Relaxed structures from a DFT study of NF3 adsorbed on Ge(100)-(2×1), with one Cl on each dimer atom

They can include metastable forms and reference structures, such as a clean host or a free molecule. Learned potentials proposed many of the starting structures, and made any amorphous part.

A slab (Cl8F3Ge56H16N), relaxed in r2SCAN+rVV10 with the first 32 atoms held:
84
Lattice="11.3135 0 0 0 11.3135 0 0 0 28" pbc="T T F"
H 3.676 0.848 5.005
H 9.331 0.846 5
H 4.809 1.98 5.005
H 10.467 1.982 5
H 0.846 3.675 5
H 6.505 3.676 5.005
H 1.982 4.811 5
H 7.637 4.809 5.005
H 3.675 6.503 5
H 9.333 6.505 5.005
H 4.811 7.639 5
H 10.465 7.637 5.005
H 0.848 9.333 5.005
H 6.503 9.331 5
H 1.98 10.465 5.005
H 7.639 10.467 5
Ge 2.828 0 5.937
Ge 8.485 0 5.937
Ge 0 2.828 5.937
Ge 5.657 2.828 5.937
Ge 2.828 5.657 5.937
Ge 8.485 5.657 5.937
Ge 0 8.485 5.937
Ge 5.657 8.485 5.937
Ge 1.414 1.414 7.351
Ge 7.071 1.414 7.351
Ge 4.243 4.243 7.351
Ge 9.899 4.243 7.351
Ge 1.414 7.071 7.351
Ge 7.071 7.071 7.351
Ge 4.243 9.899 7.351
Ge 9.899 9.899 7.351
Ge 11.294 0.019 8.758
Ge 2.809 2.848 8.757
Ge 8.504 2.809 8.757
Ge 0.019 5.638 8.758
Ge 5.638 5.676 8.758
Ge 2.847 8.466 8.757
Ge 8.466 8.504 8.758
Ge 5.676 11.294 8.757
Ge 4.243 1.415 10.092
Ge 7.071 4.242 10.093
Ge 9.899 7.071 10.094
Ge 1.414 9.899 10.094
Ge 9.899 1.414 10.242
Ge 1.414 4.243 10.242
Ge 4.242 7.071 10.242
Ge 7.071 9.899 10.242
Ge 2.828 0.001 11.466
Ge 5.657 2.828 11.466
Ge 8.484 5.657 11.467
Ge 0 8.485 11.469
Ge 8.485 0 11.696
Ge -0.001 2.829 11.696
Ge 2.828 5.657 11.697
Ge 5.657 8.486 11.696
Ge 1.477 1.353 13.007
Ge 7.008 1.478 13.008
Ge 4.306 4.18 13.007
Ge 9.835 4.306 13.009
Ge 7.133 7.009 13.009
Ge 1.352 7.134 13.013
Ge 9.962 9.837 13.009
Ge 4.18 9.965 13.007
Ge 5.134 0.524 14.262
Ge 3.35 2.308 14.26
Ge 7.961 3.352 14.262
Ge 6.177 5.135 14.261
Ge 10.788 6.18 14.262
Ge 9.005 7.965 14.263
Ge 2.306 9.012 14.26
Ge 0.521 10.794 14.261
Cl 0.003 0 16.282
Cl 5.652 0.005 16.284
Cl 2.824 2.832 16.278
Cl 8.479 2.83 16.283
Cl 5.649 5.649 16.281
Cl 11.293 5.653 16.286
Cl 2.824 8.504 16.284
Cl 8.485 8.481 16.284
N 2.633 5.738 18.341
F 1.991 4.628 18.862
F 3.828 5.719 19.035
F 1.962 6.767 18.973

A slab (Cl8F3Ge56H16N), relaxed in r2SCAN+rVV10 with the first 32 atoms held:
84
Lattice="11.3135 0 0 0 11.3135 0 0 0 28" pbc="T T F"
H 3.676 0.848 5.005
H 9.331 0.846 5
H 4.809 1.98 5.005
H 10.467 1.982 5
H 0.846 3.675 5
H 6.505 3.676 5.005
H 1.982 4.811 5
H 7.637 4.809 5.005
H 3.675 6.503 5
H 9.333 6.505 5.005
H 4.811 7.639 5
H 10.465 7.637 5.005
H 0.848 9.333 5.005
H 6.503 9.331 5
H 1.98 10.465 5.005
H 7.639 10.467 5
Ge 2.828 0 5.937
Ge 8.485 0 5.937
Ge 0 2.828 5.937
Ge 5.657 2.828 5.937
Ge 2.828 5.657 5.937
Ge 8.485 5.657 5.937
Ge 0 8.485 5.937
Ge 5.657 8.485 5.937
Ge 1.414 1.414 7.351
Ge 7.071 1.414 7.351
Ge 4.243 4.243 7.351
Ge 9.899 4.243 7.351
Ge 1.414 7.071 7.351
Ge 7.071 7.071 7.351
Ge 4.243 9.899 7.351
Ge 9.899 9.899 7.351
Ge 11.294 0.019 8.757
Ge 2.809 2.848 8.757
Ge 8.504 2.809 8.758
Ge 0.02 5.637 8.757
Ge 5.638 5.676 8.757
Ge 2.848 8.466 8.757
Ge 8.466 8.504 8.757
Ge 5.676 11.294 8.758
Ge 4.243 1.415 10.094
Ge 7.07 4.242 10.094
Ge 9.899 7.071 10.092
Ge 1.414 9.899 10.092
Ge 9.899 1.414 10.242
Ge 1.415 4.242 10.242
Ge 4.243 7.07 10.242
Ge 7.071 9.899 10.242
Ge 2.828 0 11.466
Ge 5.655 2.829 11.469
Ge 8.486 5.657 11.466
Ge -0.001 8.486 11.466
Ge 8.485 0 11.696
Ge 0 2.828 11.695
Ge 2.828 5.657 11.697
Ge 5.657 8.485 11.695
Ge 1.477 1.351 13.007
Ge 7.008 1.477 13.008
Ge 4.304 4.181 13.013
Ge 9.837 4.306 13.007
Ge 7.135 7.008 13.007
Ge 1.351 7.135 13.006
Ge 9.962 9.836 13.008
Ge 4.18 9.962 13.008
Ge 5.135 0.521 14.262
Ge 3.35 2.303 14.262
Ge 7.965 3.35 14.261
Ge 6.183 5.135 14.261
Ge 10.791 6.18 14.259
Ge 9.008 7.963 14.261
Ge 2.305 9.007 14.26
Ge 0.522 10.791 14.261
Cl 5.654 0 16.282
Cl 2.827 2.81 16.286
Cl 8.486 2.831 16.281
Cl 0.001 5.658 16.278
Cl 5.678 5.655 16.286
Cl 2.823 8.482 16.28
Cl 8.488 8.484 16.281
Cl 0.001 11.31 16.282
N 2.892 5.561 18.356
F 3.828 4.719 18.923
F 1.73 5.141 18.976
F 3.149 6.747 19.019

A slab (Cl8F3Ge56H16N), relaxed in r2SCAN+rVV10 with the first 32 atoms held:
84
Lattice="11.3135 0 0 0 11.3135 0 0 0 28" pbc="T T F"
H 3.676 0.848 5.005
H 9.331 0.846 5
H 4.809 1.98 5.005
H 10.467 1.982 5
H 0.846 3.675 5
H 6.505 3.676 5.005
H 1.982 4.811 5
H 7.637 4.809 5.005
H 3.675 6.503 5
H 9.333 6.505 5.005
H 4.811 7.639 5
H 10.465 7.637 5.005
H 0.848 9.333 5.005
H 6.503 9.331 5
H 1.98 10.465 5.005
H 7.639 10.467 5
Ge 2.828 0 5.937
Ge 8.485 0 5.937
Ge 0 2.828 5.937
Ge 5.657 2.828 5.937
Ge 2.828 5.657 5.937
Ge 8.485 5.657 5.937
Ge 0 8.485 5.937
Ge 5.657 8.485 5.937
Ge 1.414 1.414 7.351
Ge 7.071 1.414 7.351
Ge 4.243 4.243 7.351
Ge 9.899 4.243 7.351
Ge 1.414 7.071 7.351
Ge 7.071 7.071 7.351
Ge 4.243 9.899 7.351
Ge 9.899 9.899 7.351
Ge 11.309 5.654 8.748
Ge 11.29 0.015 8.752
Ge 2.835 2.838 8.753
Ge 8.499 2.807 8.753
Ge 5.641 5.676 8.757
Ge 2.848 8.463 8.752
Ge 8.464 8.51 8.781
Ge 5.675 11.296 8.763
Ge 4.262 1.412 10.126
Ge 7.067 4.236 10.096
Ge 9.878 7.057 10.135
Ge 1.404 9.886 10.08
Ge 9.88 1.401 10.228
Ge 1.422 4.259 10.171
Ge 4.256 7.079 10.234
Ge 7.068 9.926 10.269
Ge 5.685 2.842 11.515
Ge 8.489 5.584 11.515
Ge 11.304 8.496 11.479
Ge 2.839 11.273 11.454
Ge 0.047 2.81 11.585
Ge 2.786 5.689 11.64
Ge 5.673 8.473 11.711
Ge 8.446 0.066 11.752
Ge 1.435 1.314 12.926
Ge 4.162 4.129 12.932
Ge 9.993 4.272 12.956
Ge 7.159 6.981 13.037
Ge 1.396 7.186 13.018
Ge 9.906 9.832 13.003
Ge 4.201 9.963 13.028
Ge 7.039 1.607 13.158
Ge 3.243 2.256 14.228
Ge 10.867 6.181 14.225
Ge 0.469 10.8 14.205
Ge 5.115 0.543 14.269
Ge 5.633 5.501 14.286
Ge 9.046 7.925 14.283
Ge 2.284 9.087 14.278
Ge 8.373 3.342 14.559
F 8.464 5.153 15.04
N 6.505 4.071 15.478
F 5.548 3.078 15.739
Cl 4.55 6.599 15.755
Cl 2.552 2.818 16.186
Cl 0.127 5.667 16.23
Cl 9.078 2.366 16.311
Cl 8.518 8.43 16.302
Cl 5.548 11.238 16.287
Cl 0.039 11.259 16.257
Cl 2.48 8.839 16.409
F 6.73 4.577 16.733
